Relaxed crystal structures

Zr48CoSi15 (P1), relaxed in r2SCAN:
{"group": "P1", "cell": {"a": 12.281, "b": 12.303, "c": 10.889, "alpha": 63.57, "beta": 116.29, "gamma": 101.33}, "sites": [["Zr", "1a", 0.5707, 0.0338, 0.1483], ["Zr", "1a", 0.4357, 0.9676, 0.3586], ["Zr", "1a", 0.5396, 0.4304, 0.6872], ["Zr", "1a", 0.4718, 0.5718, 0.8223], ["Zr", "1a", 0.9357, 0.4679, 0.1162], ["Zr", "1a", 0.0765, 0.5349, 0.3942], ["Zr", "1a", 0.972, 0.0718, 0.0818], ["Zr", "1a", 0.0383, 0.9298, 0.427], ["Zr", "1a", 0.2314, 0.114, 0.0512], ["Zr", "1a", 0.782, 0.8894, 0.4614], ["Zr", "1a", 0.618, 0.7796, 0.6584], ["Zr", "1a", 0.392, 0.2238, 0.8489], ["Zr", "1a", 0.2829, 0.3906, 0.9356], ["Zr", "1a", 0.7277, 0.6131, 0.5734], ["Zr", "1a", 0.8942, 0.7241, 0.8233], ["Zr", "1a", 0.1199, 0.2689, 0.6903], ["Zr", "1a", 0.6731, 0.1423, 0.9084], ["Zr", "1a", 0.338, 0.8588, 0.6008], ["Zr", "1a", 0.6468, 0.3345, 0.0497], ["Zr", "1a", 0.3628, 0.6677, 0.4593], ["Zr", "1a", 0.8384, 0.3589, 0.8831], ["Zr", "1a", 0.1733, 0.6441, 0.6259], ["Zr", "1a", 0.8636, 0.169, 0.2387], ["Zr", "1a", 0.1464, 0.8335, 0.2697], ["Zr", "1a", 0.576, 0.0348, 0.6519], ["Zr", "1a", 0.4342, 0.9678, 0.8595], ["Zr", "1a", 0.5399, 0.4308, 0.1866], ["Zr", "1a", 0.4715, 0.5721, 0.3227], ["Zr", "1a", 0.9364, 0.4665, 0.617], ["Zr", "1a", 0.0766, 0.5352, 0.8935], ["Zr", "1a", 0.9677, 0.0744, 0.5768], ["Zr", "1a", 0.0438, 0.9366, 0.9192], ["Zr", "1a", 0.2265, 0.1101, 0.5527], ["Zr", "1a", 0.7848, 0.8897, 0.9621], ["Zr", "1a", 0.6176, 0.7794, 0.1578], ["Zr", "1a", 0.3929, 0.2227, 0.352], ["Zr", "1a", 0.283, 0.3885, 0.4376], ["Zr", "1a", 0.7284, 0.6138, 0.0729], ["Zr", "1a", 0.8936, 0.7232, 0.3236], ["Zr", "1a", 0.1179, 0.2784, 0.1865], ["Zr", "1a", 0.6734, 0.1435, 0.4076], ["Zr", "1a", 0.3353, 0.8574, 0.1026], ["Zr", "1a", 0.6479, 0.3339, 0.5515], ["Zr", "1a", 0.3632, 0.668, 0.9572], ["Zr", "1a", 0.8377, 0.3592, 0.3827], ["Zr", "1a", 0.1726, 0.6409, 0.1271], ["Zr", "1a", 0.8638, 0.1693, 0.7383], ["Zr", "1a", 0.1483, 0.8372, 0.7686], ["Co", "1a", 0.2309, 0.0454, 0.846], ["Si", "1a", 0.7974, 0.9563, 0.6908], ["Si", "1a", 0.5502, 0.794, 0.8624], ["Si", "1a", 0.4612, 0.2091, 0.6456], ["Si", "1a", 0.2963, 0.4556, 0.655], ["Si", "1a", 0.7138, 0.5464, 0.8546], ["Si", "1a", 0.9615, 0.7109, 0.1085], ["Si", "1a", 0.0501, 0.2932, 0.3996], ["Si", "1a", 0.2129, 0.0455, 0.3199], ["Si", "1a", 0.7968, 0.9563, 0.1908], ["Si", "1a", 0.5497, 0.7933, 0.3625], ["Si", "1a", 0.4613, 0.2105, 0.1474], ["Si", "1a", 0.2982, 0.456, 0.1553], ["Si", "1a", 0.7135, 0.5461, 0.3549], ["Si", "1a", 0.9606, 0.7089, 0.6095], ["Si", "1a", 0.0511, 0.2925, 0.9008]]}

Zr48TiSi15 (P1), relaxed in r2SCAN:
{"group": "P1", "cell": {"a": 12.306, "b": 12.328, "c": 10.911, "alpha": 63.63, "beta": 116.29, "gamma": 101.21}, "sites": [["Zr", "1a", 0.5707, 0.0338, 0.1483], ["Zr", "1a", 0.438, 0.9699, 0.3577], ["Zr", "1a", 0.542, 0.4319, 0.6878], ["Zr", "1a", 0.4743, 0.574, 0.8227], ["Zr", "1a", 0.9382, 0.4705, 0.1146], ["Zr", "1a", 0.0786, 0.5369, 0.3932], ["Zr", "1a", 0.9742, 0.0741, 0.0831], ["Zr", "1a", 0.0414, 0.933, 0.4256], ["Zr", "1a", 0.2318, 0.1184, 0.0515], ["Zr", "1a", 0.7852, 0.8913, 0.4615], ["Zr", "1a", 0.6208, 0.7812, 0.6586], ["Zr", "1a", 0.3954, 0.2274, 0.8489], ["Zr", "1a", 0.2855, 0.3951, 0.9333], ["Zr", "1a", 0.7297, 0.6137, 0.5737], ["Zr", "1a", 0.8934, 0.7239, 0.8224], ["Zr", "1a", 0.1215, 0.2774, 0.6861], ["Zr", "1a", 0.6775, 0.1443, 0.9082], ["Zr", "1a", 0.342, 0.8603, 0.6016], ["Zr", "1a", 0.6493, 0.3368, 0.0505], ["Zr", "1a", 0.3669, 0.6705, 0.4589], ["Zr", "1a", 0.8402, 0.361, 0.8823], ["Zr", "1a", 0.1759, 0.648, 0.6236], ["Zr", "1a", 0.8669, 0.1703, 0.2411], ["Zr", "1a", 0.1495, 0.8351, 0.27], ["Zr", "1a", 0.5804, 0.0381, 0.6514], ["Zr", "1a", 0.4493, 0.9725, 0.8596], ["Zr", "1a", 0.5419, 0.4337, 0.1854], ["Zr", "1a", 0.4739, 0.575, 0.3211], ["Zr", "1a", 0.9384, 0.4683, 0.6155], ["Zr", "1a", 0.0777, 0.5371, 0.8928], ["Zr", "1a", 0.9715, 0.075, 0.5758], ["Zr", "1a", 0.0406, 0.9319, 0.924], ["Zr", "1a", 0.2324, 0.1178, 0.5427], ["Zr", "1a", 0.7868, 0.892, 0.9619], ["Zr", "1a", 0.6224, 0.78, 0.1601], ["Zr", "1a", 0.3965, 0.2261, 0.3508], ["Zr", "1a", 0.2858, 0.3914, 0.4361], ["Zr", "1a", 0.7312, 0.6139, 0.0736], ["Zr", "1a", 0.8963, 0.7255, 0.3218], ["Zr", "1a", 0.1207, 0.2806, 0.1858], ["Zr", "1a", 0.6763, 0.146, 0.4059], ["Zr", "1a", 0.344, 0.8536, 0.113], ["Zr", "1a", 0.6527, 0.3368, 0.5517], ["Zr", "1a", 0.3672, 0.6704, 0.9613], ["Zr", "1a", 0.8404, 0.3606, 0.3832], ["Zr", "1a", 0.1756, 0.6438, 0.1255], ["Zr", "1a", 0.8683, 0.1699, 0.741], ["Zr", "1a", 0.1431, 0.8284, 0.765], ["Ti", "1a", 0.2222, 0.0369, 0.8238], ["Si", "1a", 0.7996, 0.9586, 0.6897], ["Si", "1a", 0.5544, 0.794, 0.8637], ["Si", "1a", 0.4667, 0.2136, 0.6441], ["Si", "1a", 0.2997, 0.4599, 0.6531], ["Si", "1a", 0.715, 0.5472, 0.8545], ["Si", "1a", 0.9636, 0.7111, 0.1084], ["Si", "1a", 0.0524, 0.2971, 0.3971], ["Si", "1a", 0.2169, 0.0476, 0.3196], ["Si", "1a", 0.7993, 0.9584, 0.191], ["Si", "1a", 0.555, 0.7948, 0.3651], ["Si", "1a", 0.4634, 0.2132, 0.1457], ["Si", "1a", 0.3004, 0.4583, 0.1545], ["Si", "1a", 0.7165, 0.5478, 0.3546], ["Si", "1a", 0.9605, 0.709, 0.6067], ["Si", "1a", 0.0528, 0.2959, 0.8998]]}

Zr48CoSi15 (P1), relaxed in LDA:
{"group": "P1", "cell": {"a": 12.041, "b": 12.057, "c": 10.663, "alpha": 63.59, "beta": 116.23, "gamma": 101.32}, "sites": [["Zr", "1a", 0.5707, 0.0338, 0.1483], ["Zr", "1a", 0.4351, 0.9672, 0.3589], ["Zr", "1a", 0.5392, 0.4304, 0.687], ["Zr", "1a", 0.4715, 0.5711, 0.8234], ["Zr", "1a", 0.9357, 0.4674, 0.1161], ["Zr", "1a", 0.0753, 0.5347, 0.3951], ["Zr", "1a", 0.9718, 0.0713, 0.0815], ["Zr", "1a", 0.0381, 0.9311, 0.4279], ["Zr", "1a", 0.2325, 0.1138, 0.0528], ["Zr", "1a", 0.7801, 0.8898, 0.4609], ["Zr", "1a", 0.6169, 0.778, 0.6582], ["Zr", "1a", 0.3904, 0.2224, 0.8489], ["Zr", "1a", 0.2815, 0.3909, 0.9349], ["Zr", "1a", 0.7291, 0.6126, 0.5748], ["Zr", "1a", 0.895, 0.7254, 0.8226], ["Zr", "1a", 0.1187, 0.265, 0.692], ["Zr", "1a", 0.6722, 0.1433, 0.9084], ["Zr", "1a", 0.3378, 0.8575, 0.6015], ["Zr", "1a", 0.6475, 0.3339, 0.0508], ["Zr", "1a", 0.361, 0.6675, 0.4585], ["Zr", "1a", 0.8378, 0.3577, 0.8839], ["Zr", "1a", 0.1736, 0.6457, 0.6248], ["Zr", "1a", 0.8614, 0.1691, 0.2393], ["Zr", "1a", 0.1482, 0.8337, 0.2703], ["Zr", "1a", 0.575, 0.0349, 0.6505], ["Zr", "1a", 0.4344, 0.9675, 0.8603], ["Zr", "1a", 0.54, 0.4312, 0.186], ["Zr", "1a", 0.4709, 0.5721, 0.3231], ["Zr", "1a", 0.9376, 0.4667, 0.6165], ["Zr", "1a", 0.0761, 0.5356, 0.8937], ["Zr", "1a", 0.9696, 0.0723, 0.5788], ["Zr", "1a", 0.0433, 0.9378, 0.9197], ["Zr", "1a", 0.2283, 0.1097, 0.5547], ["Zr", "1a", 0.7831, 0.8906, 0.9613], ["Zr", "1a", 0.6169, 0.7779, 0.1579], ["Zr", "1a", 0.3937, 0.225, 0.3517], ["Zr", "1a", 0.281, 0.3893, 0.436], ["Zr", "1a", 0.73, 0.6131, 0.0745], ["Zr", "1a", 0.8944, 0.725, 0.323], ["Zr", "1a", 0.1168, 0.2772, 0.1874], ["Zr", "1a", 0.6734, 0.1446, 0.4079], ["Zr", "1a", 0.3334, 0.8591, 0.0989], ["Zr", "1a", 0.649, 0.3337, 0.553], ["Zr", "1a", 0.3619, 0.6687, 0.9568], ["Zr", "1a", 0.8375, 0.3574, 0.3851], ["Zr", "1a", 0.1724, 0.6428, 0.1252], ["Zr", "1a", 0.8616, 0.1696, 0.739], ["Zr", "1a", 0.1508, 0.8376, 0.7688], ["Co", "1a", 0.2258, 0.0477, 0.8456], ["Si", "1a", 0.7962, 0.9564, 0.6902], ["Si", "1a", 0.55, 0.7928, 0.8631], ["Si", "1a", 0.4608, 0.21, 0.6453], ["Si", "1a", 0.2945, 0.4549, 0.6554], ["Si", "1a", 0.7146, 0.5461, 0.8552], ["Si", "1a", 0.9618, 0.7123, 0.1082], ["Si", "1a", 0.0494, 0.2918, 0.4001], ["Si", "1a", 0.2141, 0.0458, 0.3216], ["Si", "1a", 0.7956, 0.9567, 0.1904], ["Si", "1a", 0.5484, 0.7922, 0.362], ["Si", "1a", 0.4614, 0.2113, 0.147], ["Si", "1a", 0.2966, 0.4564, 0.1546], ["Si", "1a", 0.7148, 0.5458, 0.3558], ["Si", "1a", 0.961, 0.7104, 0.6094], ["Si", "1a", 0.0505, 0.2916, 0.9013]]}

Zr48CrSi15 (P1), relaxed in r2SCAN:
{"group": "P1", "cell": {"a": 12.301, "b": 12.327, "c": 10.909, "alpha": 63.62, "beta": 116.4, "gamma": 101.33}, "sites": [["Zr", "1a", 0.5707, 0.0338, 0.1483], ["Zr", "1a", 0.4374, 0.9693, 0.3578], ["Zr", "1a", 0.5415, 0.4321, 0.6871], ["Zr", "1a", 0.4742, 0.5731, 0.8234], ["Zr", "1a", 0.9376, 0.4694, 0.1163], ["Zr", "1a", 0.0777, 0.5361, 0.3946], ["Zr", "1a", 0.9733, 0.0737, 0.0833], ["Zr", "1a", 0.0408, 0.9312, 0.4264], ["Zr", "1a", 0.2313, 0.1176, 0.0522], ["Zr", "1a", 0.7846, 0.8909, 0.4622], ["Zr", "1a", 0.62, 0.7809, 0.6586], ["Zr", "1a", 0.3965, 0.2283, 0.8497], ["Zr", "1a", 0.285, 0.3932, 0.9353], ["Zr", "1a", 0.7297, 0.614, 0.5743], ["Zr", "1a", 0.8947, 0.7242, 0.8242], ["Zr", "1a", 0.1205, 0.2782, 0.6871], ["Zr", "1a", 0.6759, 0.144, 0.909], ["Zr", "1a", 0.3416, 0.8589, 0.6], ["Zr", "1a", 0.6492, 0.3359, 0.0509], ["Zr", "1a", 0.3654, 0.6695, 0.4588], ["Zr", "1a", 0.8399, 0.3606, 0.8836], ["Zr", "1a", 0.1753, 0.6461, 0.6259], ["Zr", "1a", 0.8663, 0.1694, 0.2413], ["Zr", "1a", 0.1485, 0.8341, 0.272], ["Zr", "1a", 0.5788, 0.0367, 0.6519], ["Zr", "1a", 0.4426, 0.9703, 0.8594], ["Zr", "1a", 0.5417, 0.4323, 0.1867], ["Zr", "1a", 0.4737, 0.5739, 0.3227], ["Zr", "1a", 0.9378, 0.4685, 0.617], ["Zr", "1a", 0.078, 0.5369, 0.8939], ["Zr", "1a", 0.9724, 0.0746, 0.5792], ["Zr", "1a", 0.0413, 0.9323, 0.9258], ["Zr", "1a", 0.2299, 0.1144, 0.5474], ["Zr", "1a", 0.7862, 0.8911, 0.9627], ["Zr", "1a", 0.6203, 0.7799, 0.1592], ["Zr", "1a", 0.3956, 0.2248, 0.3516], ["Zr", "1a", 0.2852, 0.3907, 0.4372], ["Zr", "1a", 0.7303, 0.6139, 0.0742], ["Zr", "1a", 0.8953, 0.7248, 0.3235], ["Zr", "1a", 0.1201, 0.2798, 0.1868], ["Zr", "1a", 0.6761, 0.1448, 0.4078], ["Zr", "1a", 0.3407, 0.8543, 0.1087], ["Zr", "1a", 0.6512, 0.3359, 0.5524], ["Zr", "1a", 0.366, 0.6682, 0.9592], ["Zr", "1a", 0.8398, 0.3603, 0.3838], ["Zr", "1a", 0.1747, 0.6417, 0.1282], ["Zr", "1a", 0.8669, 0.17, 0.7405], ["Zr", "1a", 0.1476, 0.8344, 0.7693], ["Cr", "1a", 0.2245, 0.042, 0.8325], ["Si", "1a", 0.7997, 0.958, 0.6911], ["Si", "1a", 0.5529, 0.7944, 0.8631], ["Si", "1a", 0.4645, 0.2116, 0.6453], ["Si", "1a", 0.2992, 0.459, 0.6543], ["Si", "1a", 0.715, 0.5473, 0.8551], ["Si", "1a", 0.9629, 0.7104, 0.11], ["Si", "1a", 0.052, 0.2955, 0.3991], ["Si", "1a", 0.2157, 0.0469, 0.3206], ["Si", "1a", 0.7982, 0.9577, 0.1913], ["Si", "1a", 0.5533, 0.7945, 0.3642], ["Si", "1a", 0.4632, 0.2119, 0.1473], ["Si", "1a", 0.3002, 0.4573, 0.1559], ["Si", "1a", 0.7156, 0.5472, 0.3555], ["Si", "1a", 0.9618, 0.7101, 0.6093], ["Si", "1a", 0.0521, 0.2952, 0.9008]]}

Zr48CrSi15 (P1), relaxed in LDA:
{"group": "P1", "cell": {"a": 12.048, "b": 12.063, "c": 10.672, "alpha": 63.64, "beta": 116.24, "gamma": 101.34}, "sites": [["Zr", "1a", 0.5707, 0.0338, 0.1483], ["Zr", "1a", 0.4384, 0.9686, 0.3601], ["Zr", "1a", 0.5424, 0.4317, 0.6875], ["Zr", "1a", 0.4746, 0.5721, 0.8236], ["Zr", "1a", 0.9392, 0.47, 0.1153], ["Zr", "1a", 0.0781, 0.5366, 0.3947], ["Zr", "1a", 0.9737, 0.0738, 0.0816], ["Zr", "1a", 0.0404, 0.933, 0.4249], ["Zr", "1a", 0.2345, 0.1146, 0.0536], ["Zr", "1a", 0.7834, 0.8913, 0.4613], ["Zr", "1a", 0.6205, 0.779, 0.6593], ["Zr", "1a", 0.3938, 0.2234, 0.8497], ["Zr", "1a", 0.284, 0.3936, 0.9335], ["Zr", "1a", 0.7327, 0.6135, 0.5756], ["Zr", "1a", 0.8971, 0.7274, 0.8224], ["Zr", "1a", 0.1206, 0.2646, 0.6917], ["Zr", "1a", 0.6754, 0.1459, 0.9087], ["Zr", "1a", 0.3413, 0.8575, 0.6011], ["Zr", "1a", 0.6499, 0.3358, 0.0504], ["Zr", "1a", 0.3644, 0.6682, 0.4585], ["Zr", "1a", 0.8408, 0.3592, 0.8842], ["Zr", "1a", 0.177, 0.6486, 0.6239], ["Zr", "1a", 0.8642, 0.1705, 0.2393], ["Zr", "1a", 0.1514, 0.8355, 0.2708], ["Zr", "1a", 0.5773, 0.0365, 0.6502], ["Zr", "1a", 0.4408, 0.9692, 0.8603], ["Zr", "1a", 0.5431, 0.433, 0.1858], ["Zr", "1a", 0.4739, 0.5732, 0.3233], ["Zr", "1a", 0.9422, 0.469, 0.6164], ["Zr", "1a", 0.0791, 0.5379, 0.893], ["Zr", "1a", 0.9705, 0.0744, 0.5758], ["Zr", "1a", 0.0446, 0.94, 0.9191], ["Zr", "1a", 0.2301, 0.1132, 0.5541], ["Zr", "1a", 0.786, 0.8925, 0.9611], ["Zr", "1a", 0.6202, 0.7783, 0.1591], ["Zr", "1a", 0.3965, 0.2269, 0.3515], ["Zr", "1a", 0.2839, 0.391, 0.4355], ["Zr", "1a", 0.7333, 0.6141, 0.0751], ["Zr", "1a", 0.8973, 0.7275, 0.322], ["Zr", "1a", 0.1198, 0.2784, 0.1868], ["Zr", "1a", 0.676, 0.1465, 0.4072], ["Zr", "1a", 0.3397, 0.8555, 0.1073], ["Zr", "1a", 0.6527, 0.336, 0.5532], ["Zr", "1a", 0.3662, 0.668, 0.9587], ["Zr", "1a", 0.8403, 0.3591, 0.3854], ["Zr", "1a", 0.1757, 0.6432, 0.126], ["Zr", "1a", 0.8634, 0.171, 0.7396], ["Zr", "1a", 0.1519, 0.8411, 0.7691], ["Cr", "1a", 0.2287, 0.0404, 0.8372], ["Si", "1a", 0.7982, 0.9587, 0.6894], ["Si", "1a", 0.5534, 0.7933, 0.8638], ["Si", "1a", 0.4649, 0.2124, 0.6446], ["Si", "1a", 0.2969, 0.4562, 0.6549], ["Si", "1a", 0.7177, 0.5472, 0.8555], ["Si", "1a", 0.9651, 0.7141, 0.1082], ["Si", "1a", 0.051, 0.2951, 0.3976], ["Si", "1a", 0.2177, 0.047, 0.3228], ["Si", "1a", 0.797, 0.9586, 0.1898], ["Si", "1a", 0.5533, 0.7929, 0.3648], ["Si", "1a", 0.4637, 0.2133, 0.1461], ["Si", "1a", 0.2995, 0.4577, 0.1547], ["Si", "1a", 0.7185, 0.5473, 0.3563], ["Si", "1a", 0.9639, 0.7126, 0.6085], ["Si", "1a", 0.0533, 0.2934, 0.9005]]}

Zr48IrSi15 (P1), relaxed in r2SCAN:
{"group": "P1", "cell": {"a": 12.29, "b": 12.316, "c": 10.903, "alpha": 63.63, "beta": 116.33, "gamma": 101.28}, "sites": [["Zr", "1a", 0.5707, 0.0338, 0.1483], ["Zr", "1a", 0.4379, 0.968, 0.3601], ["Zr", "1a", 0.5422, 0.433, 0.6864], ["Zr", "1a", 0.4745, 0.5722, 0.8236], ["Zr", "1a", 0.9379, 0.4683, 0.1183], ["Zr", "1a", 0.0781, 0.5355, 0.3958], ["Zr", "1a", 0.9743, 0.0725, 0.083], ["Zr", "1a", 0.0404, 0.9309, 0.4275], ["Zr", "1a", 0.2351, 0.1171, 0.0554], ["Zr", "1a", 0.7843, 0.8904, 0.4626], ["Zr", "1a", 0.6205, 0.7802, 0.6601], ["Zr", "1a", 0.3981, 0.2297, 0.8496], ["Zr", "1a", 0.285, 0.3925, 0.9364], ["Zr", "1a", 0.7305, 0.6138, 0.5752], ["Zr", "1a", 0.8965, 0.725, 0.8247], ["Zr", "1a", 0.1214, 0.2718, 0.6908], ["Zr", "1a", 0.6748, 0.1434, 0.9096], ["Zr", "1a", 0.3401, 0.8594, 0.6022], ["Zr", "1a", 0.6503, 0.335, 0.0515], ["Zr", "1a", 0.3651, 0.6685, 0.4609], ["Zr", "1a", 0.8409, 0.3596, 0.8849], ["Zr", "1a", 0.1753, 0.645, 0.6271], ["Zr", "1a", 0.8658, 0.1693, 0.2409], ["Zr", "1a", 0.1484, 0.8338, 0.2722], ["Zr", "1a", 0.578, 0.0354, 0.6525], ["Zr", "1a", 0.4383, 0.9689, 0.8605], ["Zr", "1a", 0.5423, 0.4316, 0.1876], ["Zr", "1a", 0.474, 0.5725, 0.3248], ["Zr", "1a", 0.9385, 0.4676, 0.6186], ["Zr", "1a", 0.0786, 0.5363, 0.8947], ["Zr", "1a", 0.9711, 0.0737, 0.5805], ["Zr", "1a", 0.0426, 0.9365, 0.9223], ["Zr", "1a", 0.2292, 0.1118, 0.5512], ["Zr", "1a", 0.7862, 0.8905, 0.9632], ["Zr", "1a", 0.6194, 0.7799, 0.159], ["Zr", "1a", 0.3953, 0.2241, 0.3526], ["Zr", "1a", 0.2851, 0.3892, 0.4391], ["Zr", "1a", 0.7303, 0.6142, 0.0744], ["Zr", "1a", 0.8954, 0.724, 0.3246], ["Zr", "1a", 0.1203, 0.2794, 0.1874], ["Zr", "1a", 0.6763, 0.1439, 0.4092], ["Zr", "1a", 0.3386, 0.8517, 0.1106], ["Zr", "1a", 0.6506, 0.3348, 0.5525], ["Zr", "1a", 0.3661, 0.668, 0.9585], ["Zr", "1a", 0.8403, 0.3593, 0.3849], ["Zr", "1a", 0.1739, 0.6399, 0.1294], ["Zr", "1a", 0.865, 0.1703, 0.7396], ["Zr", "1a", 0.1492, 0.8359, 0.7686], ["Ir", "1a", 0.2354, 0.0439, 0.8513], ["Si", "1a", 0.7994, 0.9572, 0.6919], ["Si", "1a", 0.5525, 0.7944, 0.8637], ["Si", "1a", 0.4642, 0.2107, 0.6457], ["Si", "1a", 0.2983, 0.4574, 0.6558], ["Si", "1a", 0.7164, 0.5472, 0.8561], ["Si", "1a", 0.963, 0.7111, 0.1102], ["Si", "1a", 0.0523, 0.2933, 0.4012], ["Si", "1a", 0.2154, 0.0461, 0.3219], ["Si", "1a", 0.7984, 0.9572, 0.1919], ["Si", "1a", 0.5531, 0.7934, 0.3654], ["Si", "1a", 0.4644, 0.2119, 0.1486], ["Si", "1a", 0.3005, 0.4569, 0.1568], ["Si", "1a", 0.7158, 0.5467, 0.3561], ["Si", "1a", 0.9625, 0.7096, 0.6104], ["Si", "1a", 0.0531, 0.2934, 0.9018]]}

Zr48GeSi15 (P1), relaxed in r2SCAN:
{"group": "P1", "cell": {"a": 12.303, "b": 12.297, "c": 10.89, "alpha": 63.73, "beta": 116.26, "gamma": 101.3}, "sites": [["Zr", "1a", 0.5707, 0.0338, 0.1483], ["Zr", "1a", 0.4285, 0.9662, 0.3509], ["Zr", "1a", 0.5333, 0.4301, 0.6808], ["Zr", "1a", 0.466, 0.5706, 0.818], ["Zr", "1a", 0.9289, 0.4664, 0.1109], ["Zr", "1a", 0.0705, 0.5344, 0.388], ["Zr", "1a", 0.966, 0.0705, 0.0768], ["Zr", "1a", 0.0332, 0.9293, 0.422], ["Zr", "1a", 0.222, 0.1131, 0.0425], ["Zr", "1a", 0.7774, 0.8879, 0.4582], ["Zr", "1a", 0.6116, 0.7777, 0.653], ["Zr", "1a", 0.3894, 0.2241, 0.8468], ["Zr", "1a", 0.2772, 0.3878, 0.9312], ["Zr", "1a", 0.7221, 0.6122, 0.5685], ["Zr", "1a", 0.8876, 0.7227, 0.8185], ["Zr", "1a", 0.1108, 0.2799, 0.6795], ["Zr", "1a", 0.6671, 0.142, 0.9036], ["Zr", "1a", 0.3317, 0.8584, 0.5961], ["Zr", "1a", 0.6417, 0.3324, 0.0457], ["Zr", "1a", 0.3579, 0.668, 0.4538], ["Zr", "1a", 0.8319, 0.3585, 0.8778], ["Zr", "1a", 0.1674, 0.6417, 0.6217], ["Zr", "1a", 0.8578, 0.1682, 0.2354], ["Zr", "1a", 0.1413, 0.8326, 0.2623], ["Zr", "1a", 0.5702, 0.0339, 0.6478], ["Zr", "1a", 0.4305, 0.9663, 0.8518], ["Zr", "1a", 0.5333, 0.4294, 0.1815], ["Zr", "1a", 0.466, 0.5707, 0.3178], ["Zr", "1a", 0.9284, 0.4665, 0.6107], ["Zr", "1a", 0.0704, 0.534, 0.8883], ["Zr", "1a", 0.964, 0.0719, 0.5753], ["Zr", "1a", 0.0316, 0.9296, 0.9218], ["Zr", "1a", 0.2221, 0.1123, 0.5392], ["Zr", "1a", 0.777, 0.888, 0.958], ["Zr", "1a", 0.6119, 0.7776, 0.1533], ["Zr", "1a", 0.3874, 0.2227, 0.3456], ["Zr", "1a", 0.2772, 0.388, 0.4308], ["Zr", "1a", 0.722, 0.612, 0.0686], ["Zr", "1a", 0.8874, 0.7225, 0.3184], ["Zr", "1a", 0.1117, 0.2779, 0.1802], ["Zr", "1a", 0.6672, 0.1417, 0.4039], ["Zr", "1a", 0.333, 0.8569, 0.0979], ["Zr", "1a", 0.6411, 0.3323, 0.5454], ["Zr", "1a", 0.3578, 0.6683, 0.9536], ["Zr", "1a", 0.832, 0.3581, 0.3779], ["Zr", "1a", 0.1672, 0.6421, 0.1213], ["Zr", "1a", 0.8576, 0.1683, 0.7352], ["Zr", "1a", 0.141, 0.831, 0.7624], ["Ge", "1a", 0.2078, 0.0455, 0.8127], ["Si", "1a", 0.7915, 0.9554, 0.6865], ["Si", "1a", 0.5445, 0.7922, 0.8572], ["Si", "1a", 0.4546, 0.2078, 0.642], ["Si", "1a", 0.292, 0.4555, 0.6496], ["Si", "1a", 0.7073, 0.545, 0.8496], ["Si", "1a", 0.9545, 0.7078, 0.1045], ["Si", "1a", 0.0445, 0.2925, 0.3946], ["Si", "1a", 0.2072, 0.0448, 0.3126], ["Si", "1a", 0.792, 0.9554, 0.1866], ["Si", "1a", 0.5448, 0.7921, 0.3578], ["Si", "1a", 0.455, 0.2078, 0.1421], ["Si", "1a", 0.2919, 0.4556, 0.1495], ["Si", "1a", 0.7072, 0.5448, 0.3497], ["Si", "1a", 0.9547, 0.7076, 0.6045], ["Si", "1a", 0.0441, 0.2926, 0.8942]]}

Zr48Si15Bi (P1), relaxed in r2SCAN:
{"group": "P1", "cell": {"a": 12.339, "b": 12.325, "c": 10.936, "alpha": 63.73, "beta": 116.28, "gamma": 101.31}, "sites": [["Zr", "1a", 0.5707, 0.0338, 0.1483], ["Zr", "1a", 0.428, 0.966, 0.3493], ["Zr", "1a", 0.5329, 0.433, 0.6763], ["Zr", "1a", 0.4662, 0.5701, 0.8177], ["Zr", "1a", 0.9288, 0.4669, 0.1089], ["Zr", "1a", 0.0703, 0.536, 0.3852], ["Zr", "1a", 0.9656, 0.0699, 0.0762], ["Zr", "1a", 0.0327, 0.9296, 0.4205], ["Zr", "1a", 0.2218, 0.1177, 0.0475], ["Zr", "1a", 0.7776, 0.8878, 0.4576], ["Zr", "1a", 0.6113, 0.7778, 0.652], ["Zr", "1a", 0.3975, 0.2333, 0.8479], ["Zr", "1a", 0.2769, 0.3888, 0.9304], ["Zr", "1a", 0.722, 0.612, 0.5676], ["Zr", "1a", 0.8873, 0.7229, 0.8166], ["Zr", "1a", 0.1071, 0.2901, 0.6734], ["Zr", "1a", 0.6663, 0.1423, 0.9026], ["Zr", "1a", 0.3315, 0.8585, 0.5962], ["Zr", "1a", 0.643, 0.3332, 0.0458], ["Zr", "1a", 0.3583, 0.6692, 0.4532], ["Zr", "1a", 0.8315, 0.3593, 0.8765], ["Zr", "1a", 0.1663, 0.6416, 0.6194], ["Zr", "1a", 0.8572, 0.1692, 0.2331], ["Zr", "1a", 0.1406, 0.8328, 0.2606], ["Zr", "1a", 0.57, 0.0347, 0.6461], ["Zr", "1a", 0.4385, 0.9656, 0.8518], ["Zr", "1a", 0.5324, 0.4303, 0.1794], ["Zr", "1a", 0.4658, 0.5708, 0.3172], ["Zr", "1a", 0.9256, 0.4667, 0.6089], ["Zr", "1a", 0.0696, 0.5346, 0.8864], ["Zr", "1a", 0.9567, 0.075, 0.5671], ["Zr", "1a", 0.0235, 0.9288, 0.9232], ["Zr", "1a", 0.2225, 0.1143, 0.5281], ["Zr", "1a", 0.7749, 0.8882, 0.9566], ["Zr", "1a", 0.6121, 0.7769, 0.1531], ["Zr", "1a", 0.3872, 0.2243, 0.3428], ["Zr", "1a", 0.2768, 0.3883, 0.4294], ["Zr", "1a", 0.7216, 0.611, 0.0682], ["Zr", "1a", 0.8865, 0.723, 0.3157], ["Zr", "1a", 0.1114, 0.2789, 0.1775], ["Zr", "1a", 0.6664, 0.1413, 0.4037], ["Zr", "1a", 0.3378, 0.8488, 0.1087], ["Zr", "1a", 0.6406, 0.3326, 0.5441], ["Zr", "1a", 0.3579, 0.6688, 0.9527], ["Zr", "1a", 0.8318, 0.3579, 0.3765], ["Zr", "1a", 0.1661, 0.6424, 0.1198], ["Zr", "1a", 0.8567, 0.1686, 0.7339], ["Zr", "1a", 0.138, 0.8238, 0.7565], ["Bi", "1a", 0.2097, 0.0455, 0.8141], ["Si", "1a", 0.7899, 0.9555, 0.6849], ["Si", "1a", 0.5449, 0.7905, 0.8566], ["Si", "1a", 0.4542, 0.2087, 0.6404], ["Si", "1a", 0.292, 0.4579, 0.6473], ["Si", "1a", 0.707, 0.5453, 0.8481], ["Si", "1a", 0.9529, 0.707, 0.1028], ["Si", "1a", 0.0443, 0.2931, 0.3928], ["Si", "1a", 0.207, 0.0445, 0.3117], ["Si", "1a", 0.7915, 0.9559, 0.1856], ["Si", "1a", 0.547, 0.7913, 0.3599], ["Si", "1a", 0.4558, 0.2083, 0.1417], ["Si", "1a", 0.2913, 0.4568, 0.1482], ["Si", "1a", 0.7065, 0.5444, 0.3482], ["Si", "1a", 0.9529, 0.7062, 0.6014], ["Si", "1a", 0.0426, 0.2939, 0.892]]}
